Relaxed structures from a DFT study of PF3 adsorbed on Ir(111)

They can include metastable forms and reference structures, such as a clean host or a free molecule. Learned potentials proposed many of the starting structures, and made any amorphous part.

A slab (F3Ir96P), relaxed in rev-vdW-DF2 with the first 64 atoms held:
100
Lattice="10.9144 0 0 -5.4572 9.4522 0 0 0 27.5" pbc="T T F"
Ir 1.364 0.788 6
Ir 4.093 0.788 6
Ir 6.822 0.788 6
Ir 9.55 0.788 6
Ir 0 3.151 6
Ir 2.729 3.151 6
Ir 5.457 3.151 6
Ir 8.186 3.151 6
Ir -1.364 5.514 6
Ir 1.364 5.514 6
Ir 4.093 5.514 6
Ir 6.822 5.514 6
Ir -2.729 7.877 6
Ir 0 7.877 6
Ir 2.729 7.877 6
Ir 5.457 7.877 6
Ir 0 0 8.228
Ir 2.729 0 8.228
Ir 5.457 0 8.228
Ir 8.186 0 8.228
Ir -1.364 2.363 8.228
Ir 1.364 2.363 8.228
Ir 4.093 2.363 8.228
Ir 6.822 2.363 8.228
Ir -2.729 4.726 8.228
Ir 0 4.726 8.228
Ir 2.729 4.726 8.228
Ir 5.457 4.726 8.228
Ir -4.093 7.089 8.228
Ir -1.364 7.089 8.228
Ir 1.364 7.089 8.228
Ir 4.093 7.089 8.228
Ir 0 1.575 10.456
Ir 2.729 1.575 10.456
Ir 5.457 1.575 10.456
Ir 8.186 1.575 10.456
Ir -1.364 3.938 10.456
Ir 1.364 3.938 10.456
Ir 4.093 3.938 10.456
Ir 6.822 3.938 10.456
Ir -2.729 6.301 10.456
Ir 0 6.301 10.456
Ir 2.729 6.301 10.456
Ir 5.457 6.301 10.456
Ir -4.093 8.665 10.456
Ir -1.364 8.665 10.456
Ir 1.364 8.665 10.456
Ir 4.093 8.665 10.456
Ir 1.364 0.788 12.684
Ir 4.093 0.788 12.684
Ir 6.822 0.788 12.684
Ir 9.55 0.788 12.684
Ir 0 3.151 12.684
Ir 2.729 3.151 12.684
Ir 5.457 3.151 12.684
Ir 8.186 3.151 12.684
Ir -1.364 5.514 12.684
Ir 1.364 5.514 12.684
Ir 4.093 5.514 12.684
Ir 6.822 5.514 12.684
Ir -2.729 7.877 12.684
Ir 0 7.877 12.684
Ir 2.729 7.877 12.684
Ir 5.457 7.877 12.684
Ir -1.36 2.361 14.898
Ir 1.369 2.361 14.898
Ir 4.101 2.368 14.901
Ir 6.824 2.367 14.903
Ir 0.004 4.723 14.898
Ir 2.741 4.727 14.898
Ir 5.462 4.74 14.918
Ir 8.183 4.728 14.897
Ir -1.367 7.085 14.903
Ir 1.373 7.086 14.903
Ir 4.109 7.081 14.915
Ir 6.813 7.077 14.918
Ir -5.452 9.441 14.898
Ir -2.729 9.444 14.901
Ir 2.736 9.445 14.903
Ir 0.003 9.45 14.897
Ir 0.013 1.572 17.08
Ir 2.742 1.569 17.083
Ir 5.47 1.565 17.081
Ir 8.201 1.566 17.08
Ir -1.351 3.93 17.083
Ir 1.374 3.929 17.08
Ir 4.09 3.914 17.079
Ir 6.85 3.907 17.076
Ir -2.69 6.292 17.081
Ir 0.012 6.293 17.08
Ir 2.713 6.292 17.076
Ir -4.072 8.681 17.074
Ir -1.349 8.659 17.08
Ir 1.371 8.661 17.082
Ir 4.095 8.68 17.081
Ir 5.469 6.294 17.294
P 5.472 6.294 19.453
F 6.081 5.065 20.218
F 4.106 6.382 20.221
F 6.234 7.434 20.217

A slab (F3Ir96P), relaxed in rev-vdW-DF2 with the first 64 atoms held:
100
Lattice="10.9144 0 0 -5.4572 9.4522 0 0 0 27.5" pbc="T T F"
Ir 1.364 0.788 6
Ir 4.093 0.788 6
Ir 6.822 0.788 6
Ir 9.55 0.788 6
Ir 0 3.151 6
Ir 2.729 3.151 6
Ir 5.457 3.151 6
Ir 8.186 3.151 6
Ir -1.364 5.514 6
Ir 1.364 5.514 6
Ir 4.093 5.514 6
Ir 6.822 5.514 6
Ir -2.729 7.877 6
Ir 0 7.877 6
Ir 2.729 7.877 6
Ir 5.457 7.877 6
Ir 0 0 8.228
Ir 2.729 0 8.228
Ir 5.457 0 8.228
Ir 8.186 0 8.228
Ir -1.364 2.363 8.228
Ir 1.364 2.363 8.228
Ir 4.093 2.363 8.228
Ir 6.822 2.363 8.228
Ir -2.729 4.726 8.228
Ir 0 4.726 8.228
Ir 2.729 4.726 8.228
Ir 5.457 4.726 8.228
Ir -4.093 7.089 8.228
Ir -1.364 7.089 8.228
Ir 1.364 7.089 8.228
Ir 4.093 7.089 8.228
Ir 0 1.575 10.456
Ir 2.729 1.575 10.456
Ir 5.457 1.575 10.456
Ir 8.186 1.575 10.456
Ir -1.364 3.938 10.456
Ir 1.364 3.938 10.456
Ir 4.093 3.938 10.456
Ir 6.822 3.938 10.456
Ir -2.729 6.301 10.456
Ir 0 6.301 10.456
Ir 2.729 6.301 10.456
Ir 5.457 6.301 10.456
Ir -4.093 8.665 10.456
Ir -1.364 8.665 10.456
Ir 1.364 8.665 10.456
Ir 4.093 8.665 10.456
Ir 1.364 0.788 12.684
Ir 4.093 0.788 12.684
Ir 6.822 0.788 12.684
Ir 9.55 0.788 12.684
Ir 0 3.151 12.684
Ir 2.729 3.151 12.684
Ir 5.457 3.151 12.684
Ir 8.186 3.151 12.684
Ir -1.364 5.514 12.684
Ir 1.364 5.514 12.684
Ir 4.093 5.514 12.684
Ir 6.822 5.514 12.684
Ir -2.729 7.877 12.684
Ir 0 7.877 12.684
Ir 2.729 7.877 12.684
Ir 5.457 7.877 12.684
Ir 0.008 0.004 14.901
Ir 2.732 0.004 14.903
Ir -1.352 2.364 14.898
Ir 1.371 2.376 14.918
Ir 4.091 2.364 14.898
Ir 6.826 2.36 14.898
Ir -2.718 4.723 14.903
Ir 0.016 4.716 14.916
Ir 2.72 4.714 14.918
Ir 5.456 4.721 14.903
Ir -4.088 7.087 14.897
Ir -1.356 7.082 14.903
Ir 1.371 7.078 14.898
Ir 4.094 7.079 14.901
Ir 0.005 9.45 14.898
Ir 2.733 9.449 14.898
Ir -0.003 1.548 17.074
Ir 2.756 1.546 17.082
Ir 5.471 1.567 17.083
Ir 8.196 1.566 17.08
Ir -1.377 3.929 17.081
Ir 4.134 3.929 17.077
Ir 6.837 3.93 17.08
Ir -2.721 6.298 17.082
Ir 0.001 6.32 17.076
Ir 2.749 6.316 17.078
Ir 5.473 6.296 17.08
Ir -4.081 8.654 17.08
Ir -1.352 8.659 17.08
Ir 1.377 8.661 17.081
Ir 4.105 8.656 17.083
Ir 1.377 3.931 17.293
P 1.383 3.925 19.452
F 0.788 2.689 20.216
F 2.75 4.026 20.218
F 0.611 5.056 20.22

A slab (F3Ir96P), relaxed in rev-vdW-DF2 with the first 64 atoms held:
100
Lattice="10.9144 0 0 -5.4572 9.4522 0 0 0 27.5" pbc="T T F"
Ir 1.364 0.788 6
Ir 4.093 0.788 6
Ir 6.822 0.788 6
Ir 9.55 0.788 6
Ir 0 3.151 6
Ir 2.729 3.151 6
Ir 5.457 3.151 6
Ir 8.186 3.151 6
Ir -1.364 5.514 6
Ir 1.364 5.514 6
Ir 4.093 5.514 6
Ir 6.822 5.514 6
Ir -2.729 7.877 6
Ir 0 7.877 6
Ir 2.729 7.877 6
Ir 5.457 7.877 6
Ir 0 0 8.228
Ir 2.729 0 8.228
Ir 5.457 0 8.228
Ir 8.186 0 8.228
Ir -1.364 2.363 8.228
Ir 1.364 2.363 8.228
Ir 4.093 2.363 8.228
Ir 6.822 2.363 8.228
Ir -2.729 4.726 8.228
Ir 0 4.726 8.228
Ir 2.729 4.726 8.228
Ir 5.457 4.726 8.228
Ir -4.093 7.089 8.228
Ir -1.364 7.089 8.228
Ir 1.364 7.089 8.228
Ir 4.093 7.089 8.228
Ir 0 1.575 10.456
Ir 2.729 1.575 10.456
Ir 5.457 1.575 10.456
Ir 8.186 1.575 10.456
Ir -1.364 3.938 10.456
Ir 1.364 3.938 10.456
Ir 4.093 3.938 10.456
Ir 6.822 3.938 10.456
Ir -2.729 6.301 10.456
Ir 0 6.301 10.456
Ir 2.729 6.301 10.456
Ir 5.457 6.301 10.456
Ir -4.093 8.665 10.456
Ir -1.364 8.665 10.456
Ir 1.364 8.665 10.456
Ir 4.093 8.665 10.456
Ir 1.364 0.788 12.684
Ir 4.093 0.788 12.684
Ir 6.822 0.788 12.684
Ir 9.55 0.788 12.684
Ir 0 3.151 12.684
Ir 2.729 3.151 12.684
Ir 5.457 3.151 12.684
Ir 8.186 3.151 12.684
Ir -1.364 5.514 12.684
Ir 1.364 5.514 12.684
Ir 4.093 5.514 12.684
Ir 6.822 5.514 12.684
Ir -2.729 7.877 12.684
Ir 0 7.877 12.684
Ir 2.729 7.877 12.684
Ir 5.457 7.877 12.684
Ir 5.465 0.005 14.901
Ir 8.188 0.004 14.903
Ir 1.368 2.36 14.898
Ir 4.105 2.364 14.898
Ir 6.827 2.377 14.918
Ir 9.547 2.365 14.898
Ir -0.003 4.722 14.903
Ir 2.737 4.723 14.903
Ir 5.473 4.718 14.915
Ir 8.177 4.714 14.918
Ir -4.088 7.078 14.898
Ir -1.365 7.08 14.901
Ir 1.367 7.087 14.896
Ir 4.1 7.082 14.903
Ir -5.453 9.45 14.898
Ir -2.725 9.45 14.898
Ir 8.215 1.545 17.077
Ir 0.013 1.568 17.083
Ir 2.738 1.566 17.081
Ir 5.454 1.551 17.078
Ir -1.325 3.929 17.081
Ir 1.376 3.93 17.08
Ir 4.078 3.928 17.076
Ir -2.708 6.318 17.075
Ir 0.015 6.296 17.08
Ir 2.735 6.298 17.082
Ir 5.459 6.318 17.08
Ir -4.08 8.661 17.08
Ir -1.351 8.658 17.083
Ir 1.377 8.655 17.08
Ir 4.107 8.656 17.08
Ir 6.834 3.931 17.293
P 6.833 3.934 19.452
F 7.183 2.61 20.219
F 5.51 4.293 20.218
F 7.804 4.901 20.216

A slab (F3Ir96P), relaxed in rev-vdW-DF2 with the first 64 atoms held:
100
Lattice="10.9144 0 0 -5.4572 9.4522 0 0 0 27.5" pbc="T T F"
Ir 1.364 0.788 6
Ir 4.093 0.788 6
Ir 6.822 0.788 6
Ir 9.55 0.788 6
Ir 0 3.151 6
Ir 2.729 3.151 6
Ir 5.457 3.151 6
Ir 8.186 3.151 6
Ir -1.364 5.514 6
Ir 1.364 5.514 6
Ir 4.093 5.514 6
Ir 6.822 5.514 6
Ir -2.729 7.877 6
Ir 0 7.877 6
Ir 2.729 7.877 6
Ir 5.457 7.877 6
Ir 0 0 8.228
Ir 2.729 0 8.228
Ir 5.457 0 8.228
Ir 8.186 0 8.228
Ir -1.364 2.363 8.228
Ir 1.364 2.363 8.228
Ir 4.093 2.363 8.228
Ir 6.822 2.363 8.228
Ir -2.729 4.726 8.228
Ir 0 4.726 8.228
Ir 2.729 4.726 8.228
Ir 5.457 4.726 8.228
Ir -4.093 7.089 8.228
Ir -1.364 7.089 8.228
Ir 1.364 7.089 8.228
Ir 4.093 7.089 8.228
Ir 0 1.575 10.456
Ir 2.729 1.575 10.456
Ir 5.457 1.575 10.456
Ir 8.186 1.575 10.456
Ir -1.364 3.938 10.456
Ir 1.364 3.938 10.456
Ir 4.093 3.938 10.456
Ir 6.822 3.938 10.456
Ir -2.729 6.301 10.456
Ir 0 6.301 10.456
Ir 2.729 6.301 10.456
Ir 5.457 6.301 10.456
Ir -4.093 8.665 10.456
Ir -1.364 8.665 10.456
Ir 1.364 8.665 10.456
Ir 4.093 8.665 10.456
Ir 1.364 0.788 12.684
Ir 4.093 0.788 12.684
Ir 6.822 0.788 12.684
Ir 9.55 0.788 12.684
Ir 0 3.151 12.684
Ir 2.729 3.151 12.684
Ir 5.457 3.151 12.684
Ir 8.186 3.151 12.684
Ir -1.364 5.514 12.684
Ir 1.364 5.514 12.684
Ir 4.093 5.514 12.684
Ir 6.822 5.514 12.684
Ir -2.729 7.877 12.684
Ir 0 7.877 12.684
Ir 2.729 7.877 12.684
Ir 5.457 7.877 12.684
Ir 2.734 0.003 14.9
Ir 5.464 -0.001 14.906
Ir -1.356 2.362 14.898
Ir 1.38 2.369 14.904
Ir 4.094 2.37 14.898
Ir 6.824 2.362 14.898
Ir -2.725 4.721 14.906
Ir 0.012 4.727 14.899
Ir 2.733 4.724 14.917
Ir 5.452 4.722 14.898
Ir -1.359 7.086 14.903
Ir 1.37 7.078 14.899
Ir 4.095 7.073 14.904
Ir 6.822 7.083 14.9
Ir 2.733 9.445 14.898
Ir -5.454 9.45 14.904
Ir 2.744 1.537 17.072
Ir 0.008 1.567 17.084
Ir 5.474 1.569 17.084
Ir 8.201 1.567 17.079
Ir -1.35 3.925 17.082
Ir 1.352 3.92 17.146
Ir 6.836 3.928 17.084
Ir -2.717 6.294 17.083
Ir -0.015 6.31 17.073
Ir 2.738 6.321 17.146
Ir 5.498 6.307 17.072
Ir -4.081 8.658 17.081
Ir -1.352 8.658 17.083
Ir 1.383 8.659 17.082
Ir 4.104 8.662 17.084
Ir 4.128 3.919 17.156
P 2.802 4.684 19.042
F 2.783 3.333 19.904
F 1.618 5.367 19.887
F 3.963 5.376 19.905

A slab (F3Ir96P), relaxed in rev-vdW-DF2 with the first 64 atoms held:
100
Lattice="10.9144 0 0 -5.4572 9.4522 0 0 0 27.5" pbc="T T F"
Ir 1.364 0.788 6
Ir 4.093 0.788 6
Ir 6.822 0.788 6
Ir 9.55 0.788 6
Ir 0 3.151 6
Ir 2.729 3.151 6
Ir 5.457 3.151 6
Ir 8.186 3.151 6
Ir -1.364 5.514 6
Ir 1.364 5.514 6
Ir 4.093 5.514 6
Ir 6.822 5.514 6
Ir -2.729 7.877 6
Ir 0 7.877 6
Ir 2.729 7.877 6
Ir 5.457 7.877 6
Ir 0 0 8.228
Ir 2.729 0 8.228
Ir 5.457 0 8.228
Ir 8.186 0 8.228
Ir -1.364 2.363 8.228
Ir 1.364 2.363 8.228
Ir 4.093 2.363 8.228
Ir 6.822 2.363 8.228
Ir -2.729 4.726 8.228
Ir 0 4.726 8.228
Ir 2.729 4.726 8.228
Ir 5.457 4.726 8.228
Ir -4.093 7.089 8.228
Ir -1.364 7.089 8.228
Ir 1.364 7.089 8.228
Ir 4.093 7.089 8.228
Ir 0 1.575 10.456
Ir 2.729 1.575 10.456
Ir 5.457 1.575 10.456
Ir 8.186 1.575 10.456
Ir -1.364 3.938 10.456
Ir 1.364 3.938 10.456
Ir 4.093 3.938 10.456
Ir 6.822 3.938 10.456
Ir -2.729 6.301 10.456
Ir 0 6.301 10.456
Ir 2.729 6.301 10.456
Ir 5.457 6.301 10.456
Ir -4.093 8.665 10.456
Ir -1.364 8.665 10.456
Ir 1.364 8.665 10.456
Ir 4.093 8.665 10.456
Ir 1.364 0.788 12.684
Ir 4.093 0.788 12.684
Ir 6.822 0.788 12.684
Ir 9.55 0.788 12.684
Ir 0 3.151 12.684
Ir 2.729 3.151 12.684
Ir 5.457 3.151 12.684
Ir 8.186 3.151 12.684
Ir -1.364 5.514 12.684
Ir 1.364 5.514 12.684
Ir 4.093 5.514 12.684
Ir 6.822 5.514 12.684
Ir -2.729 7.877 12.684
Ir 0 7.877 12.684
Ir 2.729 7.877 12.684
Ir 5.457 7.877 12.684
Ir -1.357 2.357 14.903
Ir 1.37 2.352 14.898
Ir 4.093 2.354 14.901
Ir 6.825 2.361 14.897
Ir -2.727 4.731 14.903
Ir 0.004 4.724 14.898
Ir 2.733 4.724 14.898
Ir 5.465 4.73 14.901
Ir -4.087 7.103 14.918
Ir -1.367 7.091 14.897
Ir 1.368 7.086 14.898
Ir 4.105 7.09 14.898
Ir -5.442 9.443 14.915
Ir -2.738 9.441 14.918
Ir -0.002 9.448 14.903
Ir 2.738 9.45 14.903
Ir 0.001 1.593 17.076
Ir 2.748 1.59 17.079
Ir 5.473 1.569 17.081
Ir 8.192 1.572 17.082
Ir -1.351 3.932 17.08
Ir 1.378 3.935 17.08
Ir 4.105 3.93 17.083
Ir 6.834 3.928 17.08
Ir -2.701 6.273 17.081
Ir 0.014 6.294 17.083
Ir 2.738 6.291 17.08
Ir 5.453 6.275 17.074
Ir -1.323 8.655 17.076
Ir 1.379 8.656 17.08
Ir 4.081 8.655 17.081
Ir -4.08 8.658 17.295
P -4.079 8.655 19.454
F 0.633 0.352 20.221
F 6.215 7.433 20.218
F -2.709 8.727 20.218
